Relaxed structures from a DFT study of these cases:
- a 2-atom Pd cluster on W(110)
- a single Pd adatom on W(110)
- a 3-atom Pd cluster on W(110)
- a 4-atom Pd cluster on W(110)
- a 5-atom Pd cluster on W(110)
- a 6-atom Pd cluster on W(110)

They can include metastable forms and reference structures, such as a clean host or a free molecule. Learned potentials proposed many of the starting structures, and made any amorphous part.

A slab (Pd3W96), relaxed in RPBE with the first 48 atoms held:
99
Lattice="11.0765 -7.8323 0 7.3843 10.443 0 0 0 25.4863" pbc="T T F"
W 7.384 -5.222 2.023
W 10.153 -5.222 2.023
W 3.692 -2.61 2.023
W 6.462 -2.61 2.023
W 9.231 -2.61 2.023
W 12 -2.61 2.023
W 0 0 2.023
W 2.769 0 2.023
W 5.538 0 2.023
W 8.307 0 2.023
W 11.076 0 2.023
W 13.846 0 2.023
W 1.846 2.61 2.023
W 4.615 2.61 2.023
W 7.384 2.61 2.023
W 10.153 2.61 2.023
W 12.923 2.61 2.023
W 15.692 2.61 2.023
W 3.693 5.222 2.023
W 6.462 5.222 2.023
W 9.231 5.222 2.023
W 12 5.222 2.023
W 5.538 7.832 2.023
W 8.307 7.832 2.023
W 9.231 -6.527 4.284
W 5.538 -3.916 4.284
W 8.307 -3.916 4.284
W 11.076 -3.916 4.284
W 1.846 -1.306 4.284
W 4.615 -1.306 4.284
W 7.384 -1.306 4.284
W 10.153 -1.306 4.284
W 12.923 -1.306 4.284
W 0.923 1.306 4.284
W 3.692 1.306 4.284
W 6.462 1.306 4.284
W 9.231 1.306 4.284
W 12 1.306 4.284
W 14.769 1.306 4.284
W 2.769 3.916 4.284
W 5.538 3.916 4.284
W 8.307 3.916 4.284
W 11.076 3.916 4.284
W 13.846 3.916 4.284
W 4.615 6.527 4.284
W 7.384 6.527 4.284
W 10.153 6.527 4.284
W 6.462 9.138 4.284
W 8.312 0.018 6.536
W 7.392 2.63 6.529
W 10.159 2.612 6.547
W 12.927 2.603 6.549
W 6.457 5.23 6.549
W 9.225 5.22 6.547
W 11.992 5.203 6.529
W 11.071 7.813 6.535
W 7.381 -5.216 6.559
W 10.15 -5.216 6.559
W 6.456 -2.606 6.579
W 9.219 -2.603 6.564
W 11.996 -2.614 6.556
W 0.004 0.004 6.556
W 2.78 -0.008 6.565
W 5.543 -0.004 6.579
W 11.079 -0.002 6.55
W 13.847 -0.004 6.55
W 16.613 0.005 6.55
W 1.85 2.606 6.559
W 4.618 2.605 6.559
W 15.695 2.616 6.552
W 3.689 5.216 6.552
W 8.305 7.834 6.55
W 9.227 -6.518 8.733
W 11.063 -3.912 8.734
W 10.15 -1.288 8.725
W 12.928 -1.314 8.732
W 15.682 -1.3 8.733
W 0.937 1.301 8.734
W 9.245 1.328 8.713
W 12.008 1.296 8.733
W 14.779 1.301 8.733
W 17.532 1.313 8.733
W 6.505 1.385 8.748
W 2.773 3.907 8.733
W 5.54 3.939 8.728
W 8.31 3.932 8.722
W 11.075 3.902 8.722
W 13.845 3.894 8.728
W 7.375 6.537 8.733
W 10.14 6.505 8.712
W 9.234 9.121 8.725
W 8.29 -3.905 8.774
W 4.583 -1.379 8.805
W 7.416 -1.233 8.801
W 3.71 1.295 8.777
W 12.881 6.449 8.752
Pd 6.475 -2.656 10.739
Pd 5.489 0.064 10.738
Pd 5.71 -1.399 12.9

A slab (Pd3W96), relaxed in PBEsol with the first 48 atoms held:
99
Lattice="10.9275 -7.7269 0 7.285 10.3025 0 0 0 25.1433" pbc="T T F"
W 7.285 -5.151 1.995
W 10.017 -5.151 1.995
W 3.643 -2.575 1.995
W 6.375 -2.575 1.995
W 9.106 -2.575 1.995
W 11.838 -2.575 1.995
W 0 0 1.995
W 2.732 0 1.995
W 5.464 0 1.995
W 8.195 0 1.995
W 10.927 0 1.995
W 13.659 0 1.995
W 1.821 2.575 1.995
W 4.553 2.575 1.995
W 7.285 2.575 1.995
W 10.017 2.575 1.995
W 12.749 2.575 1.995
W 15.481 2.575 1.995
W 3.643 5.151 1.995
W 6.375 5.151 1.995
W 9.106 5.151 1.995
W 11.838 5.151 1.995
W 5.464 7.727 1.995
W 8.195 7.727 1.995
W 9.106 -6.439 4.227
W 5.464 -3.863 4.227
W 8.195 -3.863 4.227
W 10.927 -3.863 4.227
W 1.821 -1.288 4.227
W 4.553 -1.288 4.227
W 7.285 -1.288 4.227
W 10.017 -1.288 4.227
W 12.749 -1.288 4.227
W 0.911 1.288 4.227
W 3.643 1.288 4.227
W 6.375 1.288 4.227
W 9.106 1.288 4.227
W 11.838 1.288 4.227
W 14.57 1.288 4.227
W 2.732 3.863 4.227
W 5.464 3.863 4.227
W 8.195 3.863 4.227
W 10.927 3.863 4.227
W 13.659 3.863 4.227
W 4.553 6.439 4.227
W 7.285 6.44 4.227
W 10.017 6.44 4.227
W 6.375 9.015 4.227
W 8.201 0.019 6.443
W 7.293 2.595 6.436
W 11.831 5.132 6.436
W 10.922 7.708 6.442
W 7.282 -5.146 6.467
W 10.013 -5.146 6.468
W 6.37 -2.572 6.488
W 9.096 -2.568 6.473
W 11.834 -2.58 6.465
W 0.004 0.004 6.465
W 2.743 -0.008 6.473
W 5.467 -0.003 6.488
W 10.93 -0.002 6.458
W 13.661 -0.005 6.457
W 16.39 0.005 6.457
W 1.825 2.57 6.468
W 4.556 2.571 6.468
W 10.023 2.577 6.455
W 12.754 2.568 6.457
W 15.484 2.581 6.46
W 3.639 5.145 6.46
W 6.37 5.16 6.457
W 9.101 5.15 6.455
W 8.193 7.729 6.458
W 9.102 -6.43 8.616
W 10.913 -3.86 8.617
W 10.014 -1.271 8.608
W 12.753 -1.296 8.614
W 15.47 -1.283 8.614
W 0.926 1.285 8.617
W 9.124 1.312 8.596
W 11.848 1.277 8.615
W 14.58 1.283 8.614
W 17.296 1.296 8.614
W 6.422 1.377 8.624
W 10.926 3.847 8.605
W 13.659 3.839 8.611
W 2.736 3.854 8.616
W 5.465 3.889 8.612
W 8.198 3.881 8.606
W 7.275 6.45 8.615
W 10 6.415 8.594
W 12.705 6.353 8.629
W 9.108 8.998 8.608
W 8.172 -3.849 8.659
W 4.52 -1.371 8.681
W 7.317 -1.207 8.675
W 3.667 1.274 8.662
Pd 6.372 -2.607 10.552
Pd 5.428 0.056 10.55
Pd 5.685 -1.354 12.643

A slab (Pd4W96), relaxed in r2SCAN+rVV10 with the first 48 atoms held:
100
Lattice="10.9521 -7.7443 0 7.3014 10.3257 0 0 0 25.2" pbc="T T F"
W 7.301 -5.163 2
W 10.039 -5.163 2
W 3.651 -2.581 2
W 6.389 -2.581 2
W 9.127 -2.581 2
W 11.865 -2.581 2
W 0 0 2
W 2.738 0 2
W 5.476 0 2
W 8.214 0 2
W 10.952 0 2
W 13.69 0 2
W 1.825 2.581 2
W 4.563 2.581 2
W 7.301 2.581 2
W 10.039 2.581 2
W 12.778 2.581 2
W 15.516 2.581 2
W 3.651 5.163 2
W 6.389 5.163 2
W 9.127 5.163 2
W 11.865 5.163 2
W 5.476 7.744 2
W 8.214 7.744 2
W 9.127 -6.454 4.236
W 5.476 -3.872 4.236
W 8.214 -3.872 4.236
W 10.952 -3.872 4.236
W 1.825 -1.291 4.236
W 4.563 -1.291 4.236
W 7.301 -1.291 4.236
W 10.039 -1.291 4.236
W 12.778 -1.291 4.236
W 0.913 1.291 4.236
W 3.651 1.291 4.236
W 6.389 1.291 4.236
W 9.127 1.291 4.236
W 11.865 1.291 4.236
W 14.603 1.291 4.236
W 2.738 3.872 4.236
W 5.476 3.872 4.236
W 8.214 3.872 4.236
W 10.952 3.872 4.236
W 13.69 3.872 4.236
W 4.563 6.454 4.236
W 7.301 6.454 4.236
W 10.039 6.454 4.236
W 6.389 9.035 4.236
W 10.019 -5.172 6.472
W 12.765 -5.161 6.494
W 3.659 -2.579 6.502
W 6.392 -2.579 6.514
W 9.123 -2.584 6.513
W 11.856 -2.584 6.502
W 14.592 -2.581 6.485
W 0.009 -0.004 6.484
W 2.75 -0.001 6.494
W 5.497 0.009 6.472
W 8.236 0.007 6.467
W 10.972 0.008 6.46
W 13.71 0.013 6.452
W 4.555 2.586 6.485
W 7.298 2.583 6.476
W 10.039 2.579 6.469
W 12.779 2.584 6.469
W 15.519 2.58 6.476
W 9.108 5.15 6.452
W 6.376 5.161 6.475
W 11.845 5.154 6.46
W 14.581 5.156 6.467
W 5.489 7.746 6.475
W 8.225 7.744 6.485
W 11.855 -6.464 8.642
W 3.661 1.302 8.642
W 6.413 1.301 8.632
W 9.155 1.3 8.628
W 11.892 1.303 8.626
W 14.623 1.295 8.63
W 5.451 3.876 8.642
W 8.194 3.868 8.63
W 10.926 3.86 8.625
W 13.662 3.862 8.627
W 16.404 3.861 8.632
W 7.292 6.442 8.644
W 4.574 6.465 8.644
W 6.415 9.031 8.642
W 8.127 -3.942 8.7
W 10.875 -3.93 8.703
W 13.657 -3.864 8.686
W 1.858 -1.297 8.686
W 4.64 -1.233 8.705
W 7.39 -1.222 8.7
W 10.123 -1.223 8.692
W 12.843 -1.226 8.652
W 9.976 6.389 8.652
W 12.695 6.385 8.691
Pd 6.361 -2.565 10.643
Pd 9.124 -2.579 10.643
Pd 11.925 -2.566 10.612
Pd 10.863 7.745 10.614

A slab (Pd4W96), relaxed in r2SCAN+rVV10 with the first 48 atoms held:
100
Lattice="10.9521 -7.7443 0 7.3014 10.3257 0 0 0 25.2" pbc="T T F"
W 7.301 -5.163 2
W 10.039 -5.163 2
W 3.651 -2.581 2
W 6.389 -2.581 2
W 9.127 -2.581 2
W 11.865 -2.581 2
W 0 0 2
W 2.738 0 2
W 5.476 0 2
W 8.214 0 2
W 10.952 0 2
W 13.69 0 2
W 1.825 2.581 2
W 4.563 2.581 2
W 7.301 2.581 2
W 10.039 2.581 2
W 12.778 2.581 2
W 15.516 2.581 2
W 3.651 5.163 2
W 6.389 5.163 2
W 9.127 5.163 2
W 11.865 5.163 2
W 5.476 7.744 2
W 8.214 7.744 2
W 9.127 -6.454 4.236
W 5.476 -3.872 4.236
W 8.214 -3.872 4.236
W 10.952 -3.872 4.236
W 1.825 -1.291 4.236
W 4.563 -1.291 4.236
W 7.301 -1.291 4.236
W 10.039 -1.291 4.236
W 12.778 -1.291 4.236
W 0.913 1.291 4.236
W 3.651 1.291 4.236
W 6.389 1.291 4.236
W 9.127 1.291 4.236
W 11.865 1.291 4.236
W 14.603 1.291 4.236
W 2.738 3.872 4.236
W 5.476 3.872 4.236
W 8.214 3.872 4.236
W 10.952 3.872 4.236
W 13.69 3.872 4.236
W 4.563 6.454 4.236
W 7.301 6.454 4.236
W 10.039 6.454 4.236
W 6.389 9.035 4.236
W 10.037 -5.162 6.485
W 12.775 -5.156 6.486
W 3.644 -2.578 6.477
W 6.379 -2.596 6.463
W 9.112 -2.594 6.477
W 11.857 -2.576 6.492
W 14.595 -2.582 6.486
W 0.005 0.004 6.478
W 2.742 0.006 6.483
W 5.488 -0.005 6.491
W 8.221 -0.005 6.506
W 10.959 0.018 6.477
W 13.689 0.002 6.485
W 4.568 2.578 6.491
W 7.31 2.572 6.491
W 10.05 2.595 6.463
W 12.789 2.594 6.459
W 15.523 2.576 6.475
W 14.595 5.147 6.459
W 6.384 5.158 6.483
W 9.121 5.168 6.477
W 11.858 5.167 6.472
W 5.474 7.738 6.478
W 8.21 7.747 6.477
W 8.163 -3.952 8.645
W 13.666 -3.855 8.645
W 1.819 -1.281 8.641
W 4.556 -1.304 8.636
W 0.916 1.297 8.642
W 3.664 1.288 8.642
W 14.621 1.293 8.641
W 11.923 1.365 8.646
W 5.483 3.86 8.642
W 8.224 3.883 8.636
W 10.96 3.897 8.628
W 13.692 3.871 8.622
W 16.432 3.854 8.641
W 4.558 6.448 8.642
W 12.757 6.437 8.628
W 7.291 6.456 8.641
W 10.021 6.466 8.642
W 6.401 9.027 8.641
W 10.931 -3.877 8.682
W 7.254 -1.37 8.693
W 10.02 -1.276 8.684
W 12.775 -1.269 8.682
W 6.425 1.265 8.684
W 9.186 1.362 8.693
Pd 9.289 -2.74 10.623
Pd 11.155 -0.098 10.624
Pd 8.269 -0.039 10.607
Pd 9.66 -1.023 12.565

A slab (Pd4W96), relaxed in RPBE with the first 48 atoms held:
100
Lattice="11.0765 -7.8323 0 7.3843 10.443 0 0 0 25.4863" pbc="T T F"
W 7.384 -5.222 2.023
W 10.153 -5.222 2.023
W 3.692 -2.61 2.023
W 6.462 -2.61 2.023
W 9.231 -2.61 2.023
W 12 -2.61 2.023
W 0 0 2.023
W 2.769 0 2.023
W 5.538 0 2.023
W 8.307 0 2.023
W 11.076 0 2.023
W 13.846 0 2.023
W 1.846 2.61 2.023
W 4.615 2.61 2.023
W 7.384 2.61 2.023
W 10.153 2.61 2.023
W 12.923 2.61 2.023
W 15.692 2.61 2.023
W 3.693 5.222 2.023
W 6.462 5.222 2.023
W 9.231 5.222 2.023
W 12 5.222 2.023
W 5.538 7.832 2.023
W 8.307 7.832 2.023
W 9.231 -6.527 4.284
W 5.538 -3.916 4.284
W 8.307 -3.916 4.284
W 11.076 -3.916 4.284
W 1.846 -1.306 4.284
W 4.615 -1.306 4.284
W 7.384 -1.306 4.284
W 10.153 -1.306 4.284
W 12.923 -1.306 4.284
W 0.923 1.306 4.284
W 3.692 1.306 4.284
W 6.462 1.306 4.284
W 9.231 1.306 4.284
W 12 1.306 4.284
W 14.769 1.306 4.284
W 2.769 3.916 4.284
W 5.538 3.916 4.284
W 8.307 3.916 4.284
W 11.076 3.916 4.284
W 13.846 3.916 4.284
W 4.615 6.527 4.284
W 7.384 6.527 4.284
W 10.153 6.527 4.284
W 6.462 9.138 4.284
W 10.131 -5.229 6.545
W 5.561 0.007 6.546
W 8.332 0.006 6.54
W 11.098 0.008 6.532
W 13.865 0.014 6.523
W 7.381 2.611 6.548
W 10.152 2.608 6.541
W 12.924 2.613 6.541
W 15.695 2.61 6.548
W 6.449 5.219 6.547
W 9.211 5.207 6.523
W 11.978 5.213 6.531
W 14.744 5.215 6.539
W 5.551 7.835 6.547
W 12.909 -5.219 6.568
W 3.701 -2.608 6.579
W 6.464 -2.608 6.592
W 9.227 -2.614 6.592
W 11.991 -2.613 6.578
W 14.757 -2.611 6.558
W 0.009 -0.004 6.557
W 2.783 -0.002 6.568
W 4.606 2.615 6.557
W 8.319 7.832 6.558
W 11.99 -6.536 8.731
W 12.987 -1.241 8.747
W 3.702 1.315 8.731
W 6.485 1.314 8.721
W 9.258 1.315 8.717
W 12.026 1.317 8.714
W 14.788 1.309 8.721
W 5.516 3.92 8.733
W 8.289 3.912 8.72
W 11.05 3.904 8.714
W 13.818 3.906 8.717
W 16.592 3.907 8.721
W 4.626 6.539 8.733
W 7.374 6.515 8.733
W 10.091 6.462 8.747
W 6.484 9.134 8.733
W 8.219 -3.983 8.796
W 11.002 -3.968 8.804
W 13.819 -3.91 8.779
W 1.873 -1.31 8.779
W 4.689 -1.253 8.806
W 7.474 -1.238 8.798
W 10.239 -1.237 8.789
W 12.838 6.458 8.787
Pd 6.416 -2.588 10.781
Pd 9.249 -2.618 10.78
Pd 12.129 -2.63 10.757
Pd 10.928 7.859 10.758

A slab (Pd4W96), relaxed in PBEsol with the first 48 atoms held:
100
Lattice="10.9275 -7.7269 0 7.285 10.3025 0 0 0 25.1433" pbc="T T F"
W 7.285 -5.151 1.995
W 10.017 -5.151 1.995
W 3.643 -2.575 1.995
W 6.375 -2.575 1.995
W 9.106 -2.575 1.995
W 11.838 -2.575 1.995
W 0 0 1.995
W 2.732 0 1.995
W 5.464 0 1.995
W 8.195 0 1.995
W 10.927 0 1.995
W 13.659 0 1.995
W 1.821 2.575 1.995
W 4.553 2.575 1.995
W 7.285 2.575 1.995
W 10.017 2.575 1.995
W 12.749 2.575 1.995
W 15.481 2.575 1.995
W 3.643 5.151 1.995
W 6.375 5.151 1.995
W 9.106 5.151 1.995
W 11.838 5.151 1.995
W 5.464 7.727 1.995
W 8.195 7.727 1.995
W 9.106 -6.439 4.227
W 5.464 -3.863 4.227
W 8.195 -3.863 4.227
W 10.927 -3.863 4.227
W 1.821 -1.288 4.227
W 4.553 -1.288 4.227
W 7.285 -1.288 4.227
W 10.017 -1.288 4.227
W 12.749 -1.288 4.227
W 0.911 1.288 4.227
W 3.643 1.288 4.227
W 6.375 1.288 4.227
W 9.106 1.288 4.227
W 11.838 1.288 4.227
W 14.57 1.288 4.227
W 2.732 3.863 4.227
W 5.464 3.863 4.227
W 8.195 3.863 4.227
W 10.927 3.863 4.227
W 13.659 3.863 4.227
W 4.553 6.439 4.227
W 7.285 6.44 4.227
W 10.017 6.44 4.227
W 6.375 9.015 4.227
W 8.22 0.007 6.447
W 10.948 0.009 6.439
W 13.68 0.014 6.43
W 10.016 2.573 6.45
W 12.75 2.578 6.45
W 9.086 5.137 6.43
W 11.817 5.142 6.439
W 14.546 5.144 6.447
W 9.995 -5.161 6.451
W 12.735 -5.15 6.476
W 3.651 -2.573 6.487
W 6.377 -2.573 6.499
W 9.103 -2.578 6.499
W 11.829 -2.578 6.487
W 14.559 -2.575 6.466
W 0.01 -0.005 6.466
W 2.746 -0.001 6.476
W 5.486 0.009 6.452
W 4.543 2.581 6.467
W 7.281 2.576 6.457
W 15.484 2.575 6.456
W 6.361 5.149 6.456
W 5.477 7.729 6.456
W 8.206 7.727 6.466
W 12.822 -1.217 8.624
W 0.902 1.276 8.618
W 3.651 1.3 8.617
W 6.398 1.3 8.605
W 9.134 1.299 8.602
W 11.866 1.302 8.6
W 14.591 1.293 8.603
W 10.9 3.85 8.6
W 5.439 3.868 8.616
W 8.175 3.858 8.603
W 13.632 3.852 8.602
W 16.368 3.851 8.605
W 7.274 6.428 8.618
W 9.946 6.369 8.624
W 4.566 6.451 8.618
W 6.4 9.011 8.616
W 8.099 -3.935 8.676
W 10.843 -3.924 8.679
W 13.624 -3.851 8.663
W 1.856 -1.298 8.662
W 4.638 -1.227 8.68
W 7.382 -1.216 8.677
W 10.11 -1.216 8.666
W 12.657 6.367 8.665
Pd 6.351 -2.563 10.601
Pd 9.104 -2.574 10.6
Pd 11.891 -2.553 10.567
Pd 10.85 7.719 10.569

A slab (Pd4W96), relaxed in RPBE with the first 48 atoms held:
100
Lattice="11.0765 -7.8323 0 7.3843 10.443 0 0 0 25.4863" pbc="T T F"
W 7.384 -5.222 2.023
W 10.153 -5.222 2.023
W 3.692 -2.61 2.023
W 6.462 -2.61 2.023
W 9.231 -2.61 2.023
W 12 -2.61 2.023
W 0 0 2.023
W 2.769 0 2.023
W 5.538 0 2.023
W 8.307 0 2.023
W 11.076 0 2.023
W 13.846 0 2.023
W 1.846 2.61 2.023
W 4.615 2.61 2.023
W 7.384 2.61 2.023
W 10.153 2.61 2.023
W 12.923 2.61 2.023
W 15.692 2.61 2.023
W 3.693 5.222 2.023
W 6.462 5.222 2.023
W 9.231 5.222 2.023
W 12 5.222 2.023
W 5.538 7.832 2.023
W 8.307 7.832 2.023
W 9.231 -6.527 4.284
W 5.538 -3.916 4.284
W 8.307 -3.916 4.284
W 11.076 -3.916 4.284
W 1.846 -1.306 4.284
W 4.615 -1.306 4.284
W 7.384 -1.306 4.284
W 10.153 -1.306 4.284
W 12.923 -1.306 4.284
W 0.923 1.306 4.284
W 3.692 1.306 4.284
W 6.462 1.306 4.284
W 9.231 1.306 4.284
W 12 1.306 4.284
W 14.769 1.306 4.284
W 2.769 3.916 4.284
W 5.538 3.916 4.284
W 8.307 3.916 4.284
W 11.076 3.916 4.284
W 13.846 3.916 4.284
W 4.615 6.527 4.284
W 7.384 6.527 4.284
W 10.153 6.527 4.284
W 6.462 9.138 4.284
W 3.686 -2.608 6.549
W 6.452 -2.626 6.535
W 0.005 0.004 6.55
W 10.165 2.624 6.535
W 12.934 2.623 6.53
W 15.699 2.606 6.547
W 9.225 5.226 6.549
W 11.993 5.226 6.544
W 14.761 5.206 6.53
W 5.536 7.826 6.55
W 8.304 7.835 6.549
W 10.15 -5.22 6.558
W 12.92 -5.213 6.558
W 9.215 -2.623 6.553
W 11.989 -2.603 6.566
W 14.76 -2.611 6.558
W 2.773 0.006 6.554
W 5.551 -0.006 6.564
W 8.315 -0.005 6.582
W 11.083 0.018 6.553
W 13.843 0.003 6.558
W 4.62 2.607 6.563
W 7.394 2.6 6.564
W 6.457 5.216 6.554
W 8.258 -3.993 8.742
W 13.821 -3.899 8.733
W 1.84 -1.297 8.732
W 4.606 -1.319 8.727
W 15.687 -1.309 8.732
W 0.925 1.311 8.732
W 3.705 1.302 8.731
W 14.787 1.309 8.732
W 12.056 1.377 8.742
W 5.546 3.905 8.731
W 8.318 3.929 8.727
W 11.085 3.94 8.717
W 13.847 3.915 8.711
W 16.617 3.898 8.732
W 7.374 6.53 8.732
W 10.136 6.539 8.733
W 12.903 6.51 8.717
W 6.473 9.13 8.732
W 11.055 -3.923 8.774
W 7.335 -1.383 8.788
W 10.132 -1.29 8.79
W 12.922 -1.283 8.774
W 6.496 1.281 8.776
W 9.287 1.378 8.788
Pd 8.348 -0.029 10.747
Pd 9.404 -2.777 10.772
Pd 11.291 -0.108 10.772
Pd 9.74 -1.014 12.782

A slab (Pd4W96), relaxed in PBEsol with the first 48 atoms held:
100
Lattice="10.9275 -7.7269 0 7.285 10.3025 0 0 0 25.1433" pbc="T T F"
W 7.285 -5.151 1.995
W 10.017 -5.151 1.995
W 3.643 -2.575 1.995
W 6.375 -2.575 1.995
W 9.106 -2.575 1.995
W 11.838 -2.575 1.995
W 0 0 1.995
W 2.732 0 1.995
W 5.464 0 1.995
W 8.195 0 1.995
W 10.927 0 1.995
W 13.659 0 1.995
W 1.821 2.575 1.995
W 4.553 2.575 1.995
W 7.285 2.575 1.995
W 10.017 2.575 1.995
W 12.749 2.575 1.995
W 15.481 2.575 1.995
W 3.643 5.151 1.995
W 6.375 5.151 1.995
W 9.106 5.151 1.995
W 11.838 5.151 1.995
W 5.464 7.727 1.995
W 8.195 7.727 1.995
W 9.106 -6.439 4.227
W 5.464 -3.863 4.227
W 8.195 -3.863 4.227
W 10.927 -3.863 4.227
W 1.821 -1.288 4.227
W 4.553 -1.288 4.227
W 7.285 -1.288 4.227
W 10.017 -1.288 4.227
W 12.749 -1.288 4.227
W 0.911 1.288 4.227
W 3.643 1.288 4.227
W 6.375 1.288 4.227
W 9.106 1.288 4.227
W 11.838 1.288 4.227
W 14.57 1.288 4.227
W 2.732 3.863 4.227
W 5.464 3.863 4.227
W 8.195 3.863 4.227
W 10.927 3.863 4.227
W 13.659 3.863 4.227
W 4.553 6.439 4.227
W 7.285 6.44 4.227
W 10.017 6.44 4.227
W 6.375 9.015 4.227
W 6.364 -2.591 6.444
W 10.028 2.59 6.444
W 12.761 2.588 6.439
W 14.562 5.136 6.439
W 10.014 -5.15 6.467
W 12.746 -5.143 6.467
W 3.636 -2.572 6.458
W 9.091 -2.589 6.459
W 11.829 -2.569 6.474
W 14.561 -2.576 6.467
W 0.005 0.004 6.458
W 2.736 0.007 6.463
W 5.476 -0.005 6.473
W 8.201 -0.004 6.491
W 10.935 0.019 6.459
W 13.657 0.002 6.467
W 4.558 2.572 6.472
W 7.294 2.566 6.473
W 15.488 2.57 6.456
W 6.369 5.145 6.463
W 9.101 5.156 6.457
W 11.832 5.155 6.452
W 5.462 7.721 6.458
W 8.192 7.729 6.457
W 11.84 -6.433 8.615
W 8.146 -3.945 8.623
W 13.635 -3.846 8.617
W 1.816 -1.279 8.614
W 4.542 -1.302 8.611
W 15.476 -1.291 8.615
W 3.656 1.285 8.614
W 14.589 1.291 8.616
W 11.898 1.362 8.623
W 16.395 3.844 8.616
W 5.471 3.851 8.614
W 8.205 3.879 8.611
W 10.937 3.89 8.602
W 13.662 3.862 8.595
W 7.275 6.442 8.613
W 12.727 6.422 8.602
W 9.999 6.452 8.615
W 6.386 9.007 8.614
W 10.902 -3.869 8.659
W 7.231 -1.373 8.665
W 9.99 -1.269 8.652
W 12.746 -1.262 8.658
W 6.414 1.259 8.662
W 9.168 1.367 8.665
Pd 9.269 -2.719 10.592
Pd 11.117 -0.106 10.592
Pd 8.257 -0.043 10.566
Pd 9.625 -1.01 12.529

A slab (Pd5W96), relaxed in r2SCAN+rVV10 with the first 48 atoms held:
101
Lattice="10.9521 -7.7443 0 7.3014 10.3257 0 0 0 25.2" pbc="T T F"
W 7.301 -5.163 2
W 10.039 -5.163 2
W 3.651 -2.581 2
W 6.389 -2.581 2
W 9.127 -2.581 2
W 11.865 -2.581 2
W 0 0 2
W 2.738 0 2
W 5.476 0 2
W 8.214 0 2
W 10.952 0 2
W 13.69 0 2
W 1.825 2.581 2
W 4.563 2.581 2
W 7.301 2.581 2
W 10.039 2.581 2
W 12.778 2.581 2
W 15.516 2.581 2
W 3.651 5.163 2
W 6.389 5.163 2
W 9.127 5.163 2
W 11.865 5.163 2
W 5.476 7.744 2
W 8.214 7.744 2
W 9.127 -6.454 4.236
W 5.476 -3.872 4.236
W 8.214 -3.872 4.236
W 10.952 -3.872 4.236
W 1.825 -1.291 4.236
W 4.563 -1.291 4.236
W 7.301 -1.291 4.236
W 10.039 -1.291 4.236
W 12.778 -1.291 4.236
W 0.913 1.291 4.236
W 3.651 1.291 4.236
W 6.389 1.291 4.236
W 9.127 1.291 4.236
W 11.865 1.291 4.236
W 14.603 1.291 4.236
W 2.738 3.872 4.236
W 5.476 3.872 4.236
W 8.214 3.872 4.236
W 10.952 3.872 4.236
W 13.69 3.872 4.236
W 4.563 6.454 4.236
W 7.301 6.454 4.236
W 10.039 6.454 4.236
W 6.389 9.035 4.236
W 10.04 -5.163 6.469
W 6.367 -2.596 6.453
W 9.106 -2.592 6.458
W 11.839 -2.587 6.465
W 14.579 -2.59 6.47
W 0.021 0.01 6.458
W 2.76 0.015 6.453
W 5.492 0 6.481
W 8.226 0 6.5
W 10.956 0.004 6.512
W 13.69 0 6.516
W 1.828 2.585 6.471
W 4.573 2.577 6.48
W 7.315 2.575 6.49
W 10.061 2.593 6.472
W 12.802 2.59 6.471
W 15.541 2.587 6.465
W 6.367 5.152 6.471
W 9.114 5.169 6.49
W 11.855 5.168 6.48
W 14.6 5.159 6.471
W 5.472 7.74 6.512
W 8.202 7.744 6.501
W 10.936 7.744 6.481
W 9.162 -6.447 8.629
W 8.187 -3.887 8.624
W 10.917 -3.879 8.629
W 13.661 -3.883 8.631
W 4.564 -1.291 8.644
W 0.94 1.306 8.624
W 3.683 1.291 8.63
W 5.463 3.852 8.633
W 8.214 3.872 8.636
W 10.966 3.892 8.633
W 13.719 3.883 8.631
W 12.746 6.454 8.63
W 7.241 -1.361 8.652
W 9.954 -1.36 8.694
W 12.676 -1.359 8.697
W 15.429 -1.362 8.701
W 1.887 -1.22 8.652
W 6.425 1.283 8.686
W 9.212 1.345 8.704
W 11.951 1.362 8.701
W 14.705 1.358 8.698
W 7.216 6.399 8.703
W 10.003 6.463 8.686
W 6.475 9.104 8.694
Pd 8.128 -0.004 10.614
Pd 10.923 0.016 10.646
Pd 13.68 0.006 10.632
Pd 5.486 7.741 10.646
Pd 8.283 7.758 10.613
